Relaxed surfaces of LaCu5Sn (P63/mmc)

Miller indices refer to the conventional cell with roughly a = 5.1 Å, c = 20.5 Å. A slab's termination, or an adsorbate's site, needn't be the most stable one. Unless it was free, the lattice is the bulk crystal's, which may come from another functional.

A (0001) slab (40 Cu, 8 La and 8 Sn atoms), relaxed in RPBE:
56
Lattice="5.1521 0 0 0 8.9236 0 0 0 36.5143" pbc="T T F"
La 0 0.05 8.222
Cu 2.576 1.7 8.938
Cu 0 5.896 8.954
Sn 2.576 7.147 9.241
Sn 0 3.128 9.265
Cu 1.29 0.771 10.932
Cu 3.862 0.771 10.932
Cu 2.576 2.998 11.037
Cu 1.296 5.182 10.977
Cu 3.856 5.182 10.977
Cu 0 7.448 10.956
La 2.576 7.437 12.938
La 0 2.969 12.983
Cu 2.576 1.463 13.087
Cu 2.576 4.479 13.108
Cu 0 5.954 13.085
Cu 0 8.92 13.059
Cu 1.284 0.741 15.194
Cu 3.868 0.741 15.194
Cu 2.576 2.974 15.205
Cu 1.287 5.206 15.215
Cu 3.866 5.206 15.215
Cu 0 7.438 15.199
Sn 0 2.978 16.483
Sn 2.576 7.433 16.462
Cu 2.576 1.479 17.319
Cu 0 5.957 17.342
La 0 0.005 18.256
La 2.576 4.457 18.258
Cu 0 2.983 19.195
Cu 2.576 7.429 19.172
Sn 2.576 1.483 20.031
Sn 0 5.952 20.053
Cu 0 1.488 21.309
Cu 1.292 3.721 21.321
Cu 3.86 3.721 21.321
Cu 2.576 5.948 21.316
Cu 1.289 8.18 21.299
Cu 3.863 8.18 21.299
Cu 0 2.998 23.427
Cu 2.576 7.431 23.429
Cu 0 8.906 23.407
La 2.576 1.493 23.531
Cu 2.576 4.466 23.456
La 0 5.948 23.577
Cu 0 1.464 25.478
Cu 1.28 8.203 25.538
Cu 3.872 8.203 25.538
Cu 1.286 3.691 25.582
Cu 3.866 3.691 25.582
Cu 2.576 5.937 25.558
Sn 2.576 1.334 27.249
Sn 0 6.238 27.274
Cu 0 2.762 27.577
Cu 2.576 7.49 27.56
La 2.576 4.412 28.292

A (0001) slab with H added as an adsorbate (80 Cu, 1 H, 16 La and 16 Sn atoms), relaxed in RPBE with the first 58 atoms held:
113
Lattice="5.1521 8.9236 0 -5.1521 8.9236 0 0 0 36.5143" pbc="T T F"
La 0 0.05 6.972
La 0 8.974 6.972
Cu 0 5.896 7.704
Cu -2.576 10.624 7.688
Cu 2.576 10.624 7.688
Cu 0 14.819 7.704
Sn 0 3.128 8.015
Sn -2.576 7.147 7.991
Sn 2.576 7.147 7.991
Sn 0 12.052 8.015
Cu -1.296 5.182 9.727
Cu 1.296 5.182 9.727
Cu 0 7.448 9.706
Cu -3.862 9.694 9.682
Cu -1.29 9.694 9.682
Cu 1.29 9.694 9.682
Cu 3.862 9.694 9.682
Cu -1.296 14.106 9.727
Cu 1.296 14.106 9.727
Cu 0 16.372 9.706
Cu -2.576 11.922 9.787
Cu 2.576 11.922 9.787
La 0 2.969 11.733
La -2.576 7.437 11.688
La 2.576 7.437 11.688
La 0 11.893 11.733
Cu 0 5.954 11.835
Cu 0 8.92 11.809
Cu -2.576 10.387 11.837
Cu 2.576 10.387 11.837
Cu 0 14.878 11.835
Cu 0 17.843 11.809
Cu -2.576 4.479 11.858
Cu 2.576 4.479 11.858
Cu 0 7.438 13.949
Cu -3.868 9.664 13.944
Cu -1.284 9.664 13.944
Cu 1.284 9.664 13.944
Cu 3.868 9.664 13.944
Cu 0 16.361 13.949
Cu -1.287 5.206 13.965
Cu 1.287 5.206 13.965
Cu -2.576 11.897 13.955
Cu 2.576 11.897 13.955
Cu -1.287 14.129 13.965
Cu 1.287 14.129 13.965
Sn 0 2.978 15.233
Sn -2.576 7.433 15.212
Sn 2.576 7.433 15.212
Sn 0 11.902 15.233
Cu 0 5.957 16.092
Cu -2.576 10.402 16.069
Cu 2.576 10.402 16.069
Cu 0 14.88 16.092
La 0 0.005 17.006
La 0 8.928 17.006
La -2.576 13.381 17.008
La 2.576 13.381 17.008
Cu 0 2.984 17.945
Cu -2.575 7.433 17.926
Cu 2.575 7.433 17.926
Cu 0 11.904 17.948
Sn 0 5.95 18.812
Sn -2.576 10.412 18.784
Sn 2.576 10.412 18.784
Sn 0 14.877 18.813
Cu 0 1.486 20.051
Cu -1.293 3.722 20.069
Cu 1.293 3.722 20.069
Cu -2.578 5.949 20.07
Cu 2.578 5.949 20.07
Cu -3.862 8.18 20.057
Cu -1.288 8.183 20.06
Cu 1.288 8.183 20.06
Cu 3.862 8.18 20.057
Cu 0 10.417 20.07
Cu -1.289 12.647 20.081
Cu 1.289 12.647 20.081
Cu 0 0.008 22.166
Cu 0 2.984 22.177
Cu -2.559 4.463 22.215
Cu 2.559 4.463 22.215
Cu -2.571 7.431 22.188
Cu 2.571 7.431 22.188
Cu 0 8.923 22.183
Cu 0 11.92 22.203
La 0 5.957 22.336
La -2.572 10.419 22.281
La 2.572 10.419 22.281
La 0 14.87 22.341
Cu 0 1.457 24.272
Cu -2.564 5.935 24.313
Cu 2.564 5.935 24.313
Cu -3.884 8.186 24.276
Cu -1.295 8.237 24.317
Cu 1.295 8.237 24.317
Cu 3.884 8.186 24.276
Cu 0 10.422 24.307
Cu -1.309 12.634 24.337
Cu 1.309 12.634 24.337
Cu -1.258 3.675 24.362
Cu 1.258 3.675 24.362
Sn 0 6.368 25.922
Sn -2.518 10.257 25.938
Sn 2.518 10.257 25.938
Sn 0 14.971 26.062
Cu -2.661 7.453 26.313
Cu 2.661 7.453 26.313
Cu 0 11.897 26.353
Cu 0 2.553 26.452
La -2.32 4.372 27.084
La 2.32 4.372 27.084
H 0 3.454 27.825

A (0001) slab with H added as an adsorbate (80 Cu, 1 H, 16 La and 16 Sn atoms), relaxed in RPBE with the first 58 atoms held:
113
Lattice="5.1521 8.9236 0 -5.1521 8.9236 0 0 0 36.5143" pbc="T T F"
La 0 0.05 6.972
La 0 8.974 6.972
Cu 0 5.896 7.704
Cu -2.576 10.624 7.688
Cu 2.576 10.624 7.688
Cu 0 14.819 7.704
Sn 0 3.128 8.015
Sn -2.576 7.147 7.991
Sn 2.576 7.147 7.991
Sn 0 12.052 8.015
Cu -1.296 5.182 9.727
Cu 1.296 5.182 9.727
Cu 0 7.448 9.706
Cu -3.862 9.694 9.682
Cu -1.29 9.694 9.682
Cu 1.29 9.694 9.682
Cu 3.862 9.694 9.682
Cu -1.296 14.106 9.727
Cu 1.296 14.106 9.727
Cu 0 16.372 9.706
Cu -2.576 11.922 9.787
Cu 2.576 11.922 9.787
La 0 2.969 11.733
La -2.576 7.437 11.688
La 2.576 7.437 11.688
La 0 11.893 11.733
Cu 0 5.954 11.835
Cu 0 8.92 11.809
Cu -2.576 10.387 11.837
Cu 2.576 10.387 11.837
Cu 0 14.878 11.835
Cu 0 17.843 11.809
Cu -2.576 4.479 11.858
Cu 2.576 4.479 11.858
Cu 0 7.438 13.949
Cu -3.868 9.664 13.944
Cu -1.284 9.664 13.944
Cu 1.284 9.664 13.944
Cu 3.868 9.664 13.944
Cu 0 16.361 13.949
Cu -1.287 5.206 13.965
Cu 1.287 5.206 13.965
Cu -2.576 11.897 13.955
Cu 2.576 11.897 13.955
Cu -1.287 14.129 13.965
Cu 1.287 14.129 13.965
Sn 0 2.978 15.233
Sn -2.576 7.433 15.212
Sn 2.576 7.433 15.212
Sn 0 11.902 15.233
Cu 0 5.957 16.092
Cu -2.576 10.402 16.069
Cu 2.576 10.402 16.069
Cu 0 14.88 16.092
La 0 0.005 17.006
La 0 8.928 17.006
La -2.576 13.381 17.008
La 2.576 13.381 17.008
Cu -0.001 2.977 17.949
Cu -2.575 7.433 17.927
Cu 2.577 7.437 17.927
Cu 0.003 11.9 17.949
Sn -0.003 5.955 18.807
Sn -2.575 10.406 18.785
Sn 2.577 10.407 18.793
Sn 0.006 14.879 18.807
Cu 0 1.488 20.074
Cu -1.292 3.72 20.08
Cu 1.293 3.72 20.072
Cu -2.574 5.95 20.074
Cu 2.578 5.949 20.066
Cu -3.859 8.182 20.06
Cu -1.289 8.183 20.059
Cu 1.29 8.182 20.065
Cu 3.866 8.182 20.064
Cu 0.004 10.412 20.076
Cu -1.288 12.644 20.072
Cu 1.296 12.644 20.079
Cu 0.004 2.997 22.19
Cu -2.573 4.478 22.226
Cu 2.579 4.467 22.207
Cu -2.572 7.442 22.207
Cu 2.579 7.425 22.189
Cu -5.126 8.9 22.188
Cu -0.022 8.901 22.19
Cu 0.002 11.921 22.192
La -0.001 5.952 22.31
La -2.574 10.419 22.281
La 2.579 10.414 22.3
La 0.007 14.873 22.31
Cu 0.013 1.465 24.25
Cu -1.287 3.696 24.34
Cu 1.283 3.7 24.345
Cu 2.581 5.935 24.325
Cu 1.287 8.218 24.293
Cu 3.875 8.216 24.291
Cu -0.006 10.39 24.253
Cu -1.28 12.624 24.345
Cu 1.297 12.619 24.339
Cu -2.574 5.961 24.361
Cu -3.851 8.191 24.375
Cu -1.294 8.192 24.376
Sn 0.071 6.141 25.872
Sn -0.064 15.052 25.881
Sn -2.572 10.29 25.952
Sn 2.577 10.305 25.992
Cu -0.023 2.782 26.343
Cu 2.585 7.518 26.315
Cu 0.029 11.716 26.342
Cu -2.574 7.535 26.515
La -2.567 4.566 27.109
La -2.583 13.322 27.081
H -2.558 6.801 27.952

A (0001) slab with H added as an adsorbate (80 Cu, 1 H, 16 La and 16 Sn atoms), relaxed in RPBE with the first 58 atoms held:
113
Lattice="5.1521 8.9236 0 -5.1521 8.9236 0 0 0 36.5143" pbc="T T F"
La 0 0.05 6.972
La 0 8.974 6.972
Cu 0 5.896 7.704
Cu -2.576 10.624 7.688
Cu 2.576 10.624 7.688
Cu 0 14.819 7.704
Sn 0 3.128 8.015
Sn -2.576 7.147 7.991
Sn 2.576 7.147 7.991
Sn 0 12.052 8.015
Cu -1.296 5.182 9.727
Cu 1.296 5.182 9.727
Cu 0 7.448 9.706
Cu -3.862 9.694 9.682
Cu -1.29 9.694 9.682
Cu 1.29 9.694 9.682
Cu 3.862 9.694 9.682
Cu -1.296 14.106 9.727
Cu 1.296 14.106 9.727
Cu 0 16.372 9.706
Cu -2.576 11.922 9.787
Cu 2.576 11.922 9.787
La 0 2.969 11.733
La -2.576 7.437 11.688
La 2.576 7.437 11.688
La 0 11.893 11.733
Cu 0 5.954 11.835
Cu 0 8.92 11.809
Cu -2.576 10.387 11.837
Cu 2.576 10.387 11.837
Cu 0 14.878 11.835
Cu 0 17.843 11.809
Cu -2.576 4.479 11.858
Cu 2.576 4.479 11.858
Cu 0 7.438 13.949
Cu -3.868 9.664 13.944
Cu -1.284 9.664 13.944
Cu 1.284 9.664 13.944
Cu 3.868 9.664 13.944
Cu 0 16.361 13.949
Cu -1.287 5.206 13.965
Cu 1.287 5.206 13.965
Cu -2.576 11.897 13.955
Cu 2.576 11.897 13.955
Cu -1.287 14.129 13.965
Cu 1.287 14.129 13.965
Sn 0 2.978 15.233
Sn -2.576 7.433 15.212
Sn 2.576 7.433 15.212
Sn 0 11.902 15.233
Cu 0 5.957 16.092
Cu -2.576 10.402 16.069
Cu 2.576 10.402 16.069
Cu 0 14.88 16.092
La 0 0.005 17.006
La 0 8.928 17.006
La -2.576 13.381 17.008
La 2.576 13.381 17.008
Cu -0.004 2.98 17.949
Cu -2.576 7.428 17.922
Cu 2.576 7.43 17.92
Cu 0.004 11.904 17.949
Sn 0.001 5.949 18.801
Sn -2.576 10.407 18.787
Sn 2.576 10.41 18.782
Sn -0.001 14.873 18.801
Cu -3.862 8.179 20.05
Cu -1.29 8.179 20.05
Cu 1.293 8.181 20.048
Cu 3.859 8.181 20.048
Cu 0 1.486 20.061
Cu -1.292 3.718 20.084
Cu 1.293 3.714 20.076
Cu -2.576 5.942 20.059
Cu 2.576 5.944 20.063
Cu 0 10.41 20.061
Cu -1.293 12.638 20.076
Cu 1.292 12.642 20.084
Cu 0.009 2.983 22.187
Cu -2.576 4.475 22.216
Cu -2.576 7.413 22.169
Cu 2.576 7.433 22.176
Cu 0.007 8.915 22.154
Cu 5.145 8.915 22.154
Cu -0.009 11.907 22.187
Cu -2.576 13.381 22.206
La -0.001 5.953 22.298
La -2.576 10.395 22.303
La 2.576 10.421 22.296
La 0.001 14.877 22.298
Cu 0.015 1.458 24.252
Cu -1.297 3.687 24.335
Cu 1.246 3.768 24.318
Cu -2.576 5.95 24.34
Cu 2.576 5.949 24.306
Cu -3.874 8.186 24.26
Cu -1.278 8.186 24.26
Cu 1.281 8.203 24.287
Cu 3.871 8.203 24.287
Cu -0.015 10.382 24.252
Cu 1.297 12.611 24.335
Cu -1.246 12.692 24.318
Sn -2.576 10.28 25.941
Sn -0.003 6.207 25.987
Sn 2.576 10.265 26
Sn 0.003 15.131 25.987
Cu 0.011 2.788 26.329
Cu 2.576 7.495 26.311
Cu -0.011 11.712 26.329
Cu -2.576 7.502 26.355
La 2.576 13.332 27.06
La -2.576 13.373 27.061
H -2.576 8.811 27.333

A (0001) slab with O added as an adsorbate (80 Cu, 16 La, 1 O and 16 Sn atoms), relaxed in RPBE with the first 58 atoms held:
113
Lattice="5.1521 8.9236 0 -5.1521 8.9236 0 0 0 36.5143" pbc="T T F"
La 0 0.05 6.972
La 0 8.974 6.972
Cu 0 5.896 7.704
Cu -2.576 10.624 7.688
Cu 2.576 10.624 7.688
Cu 0 14.819 7.704
Sn 0 3.128 8.015
Sn -2.576 7.147 7.991
Sn 2.576 7.147 7.991
Sn 0 12.052 8.015
Cu -1.296 5.182 9.727
Cu 1.296 5.182 9.727
Cu 0 7.448 9.706
Cu -3.862 9.694 9.682
Cu -1.29 9.694 9.682
Cu 1.29 9.694 9.682
Cu 3.862 9.694 9.682
Cu -1.296 14.106 9.727
Cu 1.296 14.106 9.727
Cu 0 16.372 9.706
Cu -2.576 11.922 9.787
Cu 2.576 11.922 9.787
La 0 2.969 11.733
La -2.576 7.437 11.688
La 2.576 7.437 11.688
La 0 11.893 11.733
Cu 0 5.954 11.835
Cu 0 8.92 11.809
Cu -2.576 10.387 11.837
Cu 2.576 10.387 11.837
Cu 0 14.878 11.835
Cu 0 17.843 11.809
Cu -2.576 4.479 11.858
Cu 2.576 4.479 11.858
Cu 0 7.438 13.949
Cu -3.868 9.664 13.944
Cu -1.284 9.664 13.944
Cu 1.284 9.664 13.944
Cu 3.868 9.664 13.944
Cu 0 16.361 13.949
Cu -1.287 5.206 13.965
Cu 1.287 5.206 13.965
Cu -2.576 11.897 13.955
Cu 2.576 11.897 13.955
Cu -1.287 14.129 13.965
Cu 1.287 14.129 13.965
Sn 0 2.978 15.233
Sn -2.576 7.433 15.212
Sn 2.576 7.433 15.212
Sn 0 11.902 15.233
Cu 0 5.957 16.092
Cu -2.576 10.402 16.069
Cu 2.576 10.402 16.069
Cu 0 14.88 16.092
La 0 0.005 17.006
La 0 8.928 17.006
La -2.576 13.381 17.008
La 2.576 13.381 17.008
Cu 0 2.983 17.95
Cu -2.58 7.43 17.926
Cu 2.58 7.43 17.926
Cu -0.001 11.907 17.942
Sn 0 5.948 18.812
Sn -2.577 10.412 18.785
Sn 2.577 10.412 18.785
Sn -0.001 14.874 18.809
Cu -1.29 8.175 20.05
Cu 1.288 8.175 20.049
Cu -0.001 10.409 20.048
Cu -0.001 1.496 20.07
Cu -1.288 3.724 20.088
Cu 1.286 3.725 20.089
Cu -2.578 5.947 20.071
Cu 2.576 5.947 20.071
Cu -3.865 8.182 20.069
Cu 3.863 8.182 20.07
Cu -1.292 12.646 20.068
Cu 1.29 12.646 20.068
Cu -0.003 8.897 22.15
Cu -0.002 0.023 22.193
Cu -0.002 2.985 22.228
Cu -2.577 7.428 22.197
Cu 2.573 7.427 22.196
Cu -0.002 11.924 22.177
Cu -2.56 13.39 22.223
Cu 2.557 13.391 22.222
La -2.57 10.421 22.26
La 2.566 10.422 22.261
La -0.002 14.891 22.331
La -0.002 5.931 22.352
Cu -0.004 10.361 24.199
Cu -0.003 1.522 24.341
Cu -2.602 5.922 24.335
Cu 2.596 5.922 24.335
Cu -1.266 8.168 24.284
Cu 1.261 8.169 24.281
Cu -3.836 8.269 24.313
Cu 3.829 8.269 24.314
Cu -1.327 3.717 24.361
Cu 1.322 3.718 24.363
Cu -1.258 12.585 24.37
Cu 1.252 12.586 24.371
Sn -0.003 15.382 25.834
Sn -2.655 10.287 25.895
Sn 2.649 10.287 25.896
Sn -0.003 5.948 26.081
Cu -2.475 7.427 26.325
Cu 2.464 7.427 26.326
Cu -0.006 3.052 26.385
Cu -0.003 11.178 26.43
La -2.012 13.255 27.296
La 2.007 13.256 27.296
O -0.003 12.582 27.976

A (0001) slab (80 Cu, 16 La and 16 Sn atoms), relaxed in RPBE with the first 58 atoms held:
112
Lattice="5.1521 8.9236 0 -5.1521 8.9236 0 0 0 36.5143" pbc="T T F"
La 0 0.05 6.972
La 0 8.974 6.972
Cu 0 5.896 7.704
Cu -2.576 10.624 7.688
Cu 2.576 10.624 7.688
Cu 0 14.819 7.704
Sn 0 3.128 8.015
Sn -2.576 7.147 7.991
Sn 2.576 7.147 7.991
Sn 0 12.052 8.015
Cu -1.296 5.182 9.727
Cu 1.296 5.182 9.727
Cu 0 7.448 9.706
Cu -3.862 9.694 9.682
Cu -1.29 9.694 9.682
Cu 1.29 9.694 9.682
Cu 3.862 9.694 9.682
Cu -1.296 14.106 9.727
Cu 1.296 14.106 9.727
Cu 0 16.372 9.706
Cu -2.576 11.922 9.787
Cu 2.576 11.922 9.787
La 0 2.969 11.733
La -2.576 7.437 11.688
La 2.576 7.437 11.688
La 0 11.893 11.733
Cu 0 5.954 11.835
Cu 0 8.92 11.809
Cu -2.576 10.387 11.837
Cu 2.576 10.387 11.837
Cu 0 14.878 11.835
Cu 0 17.843 11.809
Cu -2.576 4.479 11.858
Cu 2.576 4.479 11.858
Cu 0 7.438 13.949
Cu -3.868 9.664 13.944
Cu -1.284 9.664 13.944
Cu 1.284 9.664 13.944
Cu 3.868 9.664 13.944
Cu 0 16.361 13.949
Cu -1.287 5.206 13.965
Cu 1.287 5.206 13.965
Cu -2.576 11.897 13.955
Cu 2.576 11.897 13.955
Cu -1.287 14.129 13.965
Cu 1.287 14.129 13.965
Sn 0 2.978 15.233
Sn -2.576 7.433 15.212
Sn 2.576 7.433 15.212
Sn 0 11.902 15.233
Cu 0 5.957 16.092
Cu -2.576 10.402 16.069
Cu 2.576 10.402 16.069
Cu 0 14.88 16.092
La 0 0.005 17.006
La 0 8.928 17.006
La -2.576 13.381 17.008
La 2.576 13.381 17.008
Cu 0 2.982 17.945
Cu -2.576 7.431 17.921
Cu 2.576 7.431 17.921
Cu 0 11.906 17.946
Sn 0 5.955 18.809
Sn -2.576 10.412 18.785
Sn 2.576 10.412 18.785
Sn 0 14.878 18.809
Cu 0 1.492 20.063
Cu -1.292 3.724 20.073
Cu 1.292 3.724 20.073
Cu -2.576 5.951 20.068
Cu 2.576 5.951 20.068
Cu -3.862 8.183 20.05
Cu -1.29 8.183 20.051
Cu 1.29 8.183 20.051
Cu 3.862 8.183 20.05
Cu 0 10.416 20.063
Cu -1.292 12.648 20.074
Cu 1.292 12.648 20.074
Cu 0 3.003 22.181
Cu -2.575 4.469 22.21
Cu 2.576 4.469 22.21
Cu -2.576 7.437 22.182
Cu 2.576 7.437 22.182
Cu 0 8.91 22.161
Cu 0 11.925 22.181
Cu 0 17.832 22.16
La 0 5.953 22.333
La -2.576 10.421 22.29
La 2.576 10.421 22.29
La 0 14.876 22.333
Cu 0 1.469 24.229
Cu 0 10.392 24.234
Cu -1.285 3.697 24.339
Cu 1.285 3.697 24.339
Cu -2.576 5.943 24.311
Cu 2.577 5.943 24.311
Cu -3.871 8.208 24.294
Cu -1.281 8.208 24.294
Cu 1.281 8.207 24.294
Cu 3.871 8.208 24.294
Cu -1.284 12.622 24.339
Cu 1.284 12.622 24.339
Sn 0 6.234 26.008
Sn -2.576 10.262 25.993
Sn 2.575 10.262 25.993
Sn 0 15.155 26.008
Cu 0 2.756 26.333
Cu -2.576 7.49 26.317
Cu 2.576 7.49 26.317
Cu 0 11.684 26.334
La -2.577 13.338 27.047
La 2.576 13.338 27.047

A (10-10) slab (40 Cu, 8 La and 8 Sn atoms), relaxed in RPBE:
56
Lattice="5.1521 0 0 0 20.8743 0 0 0 23.0763" pbc="T T F"
Cu 0 5.219 7.818
Sn 0 12.247 7.874
La 0 15.656 7.884
Sn 0 19.064 7.874
Cu 0 0.926 7.986
Cu 0 9.511 7.986
Cu 2.576 13.385 7.978
Cu 2.576 17.926 7.978
Cu 1.261 3.062 8.538
Cu 3.891 3.062 8.538
Cu 1.261 7.375 8.538
Cu 3.891 7.375 8.538
Cu 2.576 5.219 8.839
La 2.576 0.06 9.236
La 2.576 10.377 9.236
Cu 2.576 15.656 9.348
Cu 1.278 13.545 10.135
Cu 3.874 13.545 10.135
Cu 1.278 17.766 10.135
Cu 3.874 17.766 10.135
Cu 2.576 3.149 10.704
La 0 5.219 10.698
Cu 2.576 7.288 10.704
Cu 0 11.396 10.749
Cu 0 19.915 10.749
Cu 0 15.656 10.77
Sn 0 1.728 10.901
Sn 0 8.709 10.901
Sn 2.576 12.165 12.175
Sn 2.576 19.146 12.175
Cu 2.576 0.959 12.328
Cu 2.576 5.219 12.306
Cu 2.576 9.478 12.328
Cu 0 13.586 12.372
La 2.576 15.656 12.378
Cu 0 17.726 12.372
Cu 1.298 3.108 12.942
Cu 3.854 3.108 12.942
Cu 1.298 7.329 12.942
Cu 3.854 7.329 12.942
Cu 0 5.219 13.728
La 0 10.497 13.84
La 0 20.814 13.84
Cu 0 15.656 14.237
Cu 1.315 13.5 14.538
Cu 3.837 13.5 14.538
Cu 1.315 17.812 14.538
Cu 3.837 17.812 14.538
Cu 0 2.948 15.098
Cu 0 7.489 15.098
Cu 2.576 11.364 15.09
Cu 2.576 19.948 15.09
Sn 2.576 1.81 15.203
La 2.576 5.219 15.193
Sn 2.576 8.627 15.203
Cu 2.576 15.656 15.259

A (10-10) slab with H added as an adsorbate (80 Cu, 1 H, 16 La and 16 Sn atoms), relaxed in RPBE with the first 56 atoms held:
113
Lattice="10.3041 0 0 0 20.8743 0 0 0 23.0763" pbc="T T F"
Cu 0 5.219 6.568
Cu 5.152 5.219 6.568
Sn 0 12.247 6.624
Sn 5.152 12.247 6.624
La 0 15.656 6.634
La 5.152 15.656 6.634
Sn 0 19.064 6.624
Sn 5.152 19.064 6.624
Cu 0 0.926 6.736
Cu 5.152 0.926 6.736
Cu 0 9.511 6.736
Cu 5.152 9.511 6.736
Cu 2.576 13.385 6.728
Cu 7.728 13.385 6.728
Cu 2.576 17.926 6.728
Cu 7.728 17.926 6.728
Cu 1.261 3.062 7.288
Cu 3.891 3.062 7.288
Cu 6.413 3.062 7.288
Cu 9.043 3.062 7.288
Cu 1.261 7.375 7.288
Cu 3.891 7.375 7.288
Cu 6.413 7.375 7.288
Cu 9.043 7.375 7.288
Cu 2.576 5.219 7.589
Cu 7.728 5.219 7.589
La 2.576 0.06 7.986
La 7.728 0.06 7.986
La 2.576 10.377 7.986
La 7.728 10.377 7.986
Cu 2.576 15.656 8.098
Cu 7.728 15.656 8.098
Cu 1.278 13.545 8.885
Cu 3.874 13.545 8.885
Cu 6.43 13.545 8.885
Cu 9.026 13.545 8.885
Cu 1.278 17.766 8.885
Cu 3.874 17.766 8.885
Cu 6.43 17.766 8.885
Cu 9.026 17.766 8.885
La 0 5.219 9.448
La 5.152 5.219 9.448
Cu 2.576 3.149 9.454
Cu 7.728 3.149 9.454
Cu 2.576 7.288 9.454
Cu 7.728 7.288 9.454
Cu 0 11.396 9.499
Cu 5.152 11.396 9.499
Cu 0 15.656 9.52
Cu 5.152 15.656 9.52
Cu 0 19.915 9.499
Cu 5.152 19.915 9.499
Sn 0 1.728 9.651
Sn 5.152 1.728 9.651
Sn 0 8.709 9.651
Sn 5.152 8.709 9.651
Sn 2.573 12.166 10.923
Sn 7.731 12.166 10.923
Sn 2.579 19.147 10.921
Sn 7.725 19.147 10.921
Cu 2.574 0.964 11.077
Cu 7.73 0.964 11.077
Cu 2.566 5.223 11.071
Cu 7.738 5.223 11.071
Cu 2.591 9.483 11.07
Cu 7.714 9.483 11.07
Cu 0 13.584 11.123
Cu 5.152 13.585 11.124
La 2.575 15.655 11.128
La 7.729 15.655 11.128
Cu 0 17.717 11.124
Cu 5.152 17.722 11.125
Cu 1.297 3.111 11.695
Cu 3.853 3.109 11.701
Cu 6.451 3.109 11.701
Cu 9.007 3.111 11.695
Cu 1.296 7.35 11.683
Cu 3.855 7.333 11.698
Cu 6.449 7.333 11.698
Cu 9.009 7.35 11.683
Cu 0 5.21 12.495
Cu 5.152 5.219 12.481
La 0 10.455 12.599
La 5.152 10.487 12.603
La 0 20.78 12.591
La 5.152 20.812 12.594
Cu 0 15.649 12.986
Cu 5.152 15.649 12.98
Cu 1.315 13.492 13.289
Cu 3.836 13.491 13.291
Cu 6.468 13.491 13.291
Cu 8.989 13.492 13.289
Cu 1.317 17.803 13.295
Cu 3.838 17.806 13.295
Cu 6.466 17.806 13.295
Cu 8.987 17.803 13.295
Cu 0 2.83 13.833
Cu 2.57 11.354 13.839
Cu 7.734 11.354 13.839
Cu 5.152 2.975 13.864
Cu 0 7.402 13.897
Cu 5.152 7.45 13.867
Sn 2.565 8.617 13.944
Sn 7.739 8.617 13.944
Cu 2.581 19.935 13.863
Cu 7.723 19.935 13.863
Sn 2.578 1.798 13.953
Sn 7.726 1.798 13.953
La 2.571 5.218 13.967
La 7.734 5.218 13.967
Cu 2.578 15.647 14.012
Cu 7.726 15.647 14.012
H 0 5.692 14.303

A (10-10) slab with H added as an adsorbate (80 Cu, 1 H, 16 La and 16 Sn atoms), relaxed in RPBE with the first 56 atoms held:
113
Lattice="10.3041 0 0 0 20.8743 0 0 0 23.0763" pbc="T T F"
Cu 0 5.219 6.568
Cu 5.152 5.219 6.568
Sn 0 12.247 6.624
Sn 5.152 12.247 6.624
La 0 15.656 6.634
La 5.152 15.656 6.634
Sn 0 19.064 6.624
Sn 5.152 19.064 6.624
Cu 0 0.926 6.736
Cu 5.152 0.926 6.736
Cu 0 9.511 6.736
Cu 5.152 9.511 6.736
Cu 2.576 13.385 6.728
Cu 7.728 13.385 6.728
Cu 2.576 17.926 6.728
Cu 7.728 17.926 6.728
Cu 1.261 3.062 7.288
Cu 3.891 3.062 7.288
Cu 6.413 3.062 7.288
Cu 9.043 3.062 7.288
Cu 1.261 7.375 7.288
Cu 3.891 7.375 7.288
Cu 6.413 7.375 7.288
Cu 9.043 7.375 7.288
Cu 2.576 5.219 7.589
Cu 7.728 5.219 7.589
La 2.576 0.06 7.986
La 7.728 0.06 7.986
La 2.576 10.377 7.986
La 7.728 10.377 7.986
Cu 2.576 15.656 8.098
Cu 7.728 15.656 8.098
Cu 1.278 13.545 8.885
Cu 3.874 13.545 8.885
Cu 6.43 13.545 8.885
Cu 9.026 13.545 8.885
Cu 1.278 17.766 8.885
Cu 3.874 17.766 8.885
Cu 6.43 17.766 8.885
Cu 9.026 17.766 8.885
La 0 5.219 9.448
La 5.152 5.219 9.448
Cu 2.576 3.149 9.454
Cu 7.728 3.149 9.454
Cu 2.576 7.288 9.454
Cu 7.728 7.288 9.454
Cu 0 11.396 9.499
Cu 5.152 11.396 9.499
Cu 0 15.656 9.52
Cu 5.152 15.656 9.52
Cu 0 19.915 9.499
Cu 5.152 19.915 9.499
Sn 0 1.728 9.651
Sn 5.152 1.728 9.651
Sn 0 8.709 9.651
Sn 5.152 8.709 9.651
Sn 2.574 12.163 10.925
Sn 7.731 12.163 10.925
Sn 2.574 19.149 10.925
Sn 7.731 19.149 10.925
Cu 2.581 0.962 11.075
Cu 7.728 0.962 11.075
Cu 2.567 5.219 11.068
Cu 7.737 5.219 11.068
Cu 2.581 9.475 11.075
Cu 7.728 9.476 11.075
Cu 0.001 13.589 11.125
Cu 5.153 13.588 11.126
La 2.577 15.656 11.128
La 7.73 15.656 11.128
Cu 0.001 17.723 11.125
Cu 5.153 17.724 11.126
Cu 1.297 3.102 11.691
Cu 3.856 3.107 11.699
Cu 6.45 3.106 11.699
Cu 9.008 3.103 11.691
Cu 1.297 7.335 11.691
Cu 3.856 7.33 11.699
Cu 6.45 7.332 11.699
Cu 9.008 7.334 11.691
Cu 0 5.219 12.492
Cu 5.153 5.219 12.48
La 0.002 10.48 12.602
La 5.153 10.493 12.599
La 0.002 20.831 12.602
La 5.153 20.818 12.599
Cu 0.003 15.656 12.972
Cu 5.155 15.656 12.971
Cu 1.321 13.498 13.293
Cu 3.842 13.496 13.297
Cu 6.472 13.496 13.293
Cu 8.994 13.498 13.296
Cu 1.321 17.814 13.293
Cu 3.842 17.816 13.297
Cu 6.472 17.815 13.293
Cu 8.994 17.814 13.296
Cu 0 2.958 13.867
Cu 5.153 2.987 13.867
Cu 0 7.479 13.867
Cu 5.153 7.451 13.867
Cu 2.578 11.365 13.87
Cu 7.733 11.365 13.869
Cu 2.578 19.946 13.87
Cu 7.733 19.946 13.869
Sn 2.576 1.814 13.954
Sn 7.731 1.814 13.954
La 2.575 5.219 13.964
La 7.729 5.219 13.965
Sn 2.576 8.623 13.954
Sn 7.731 8.624 13.954
Cu 2.587 15.656 14.012
Cu 7.732 15.656 14.012
H 0 5.219 14.276
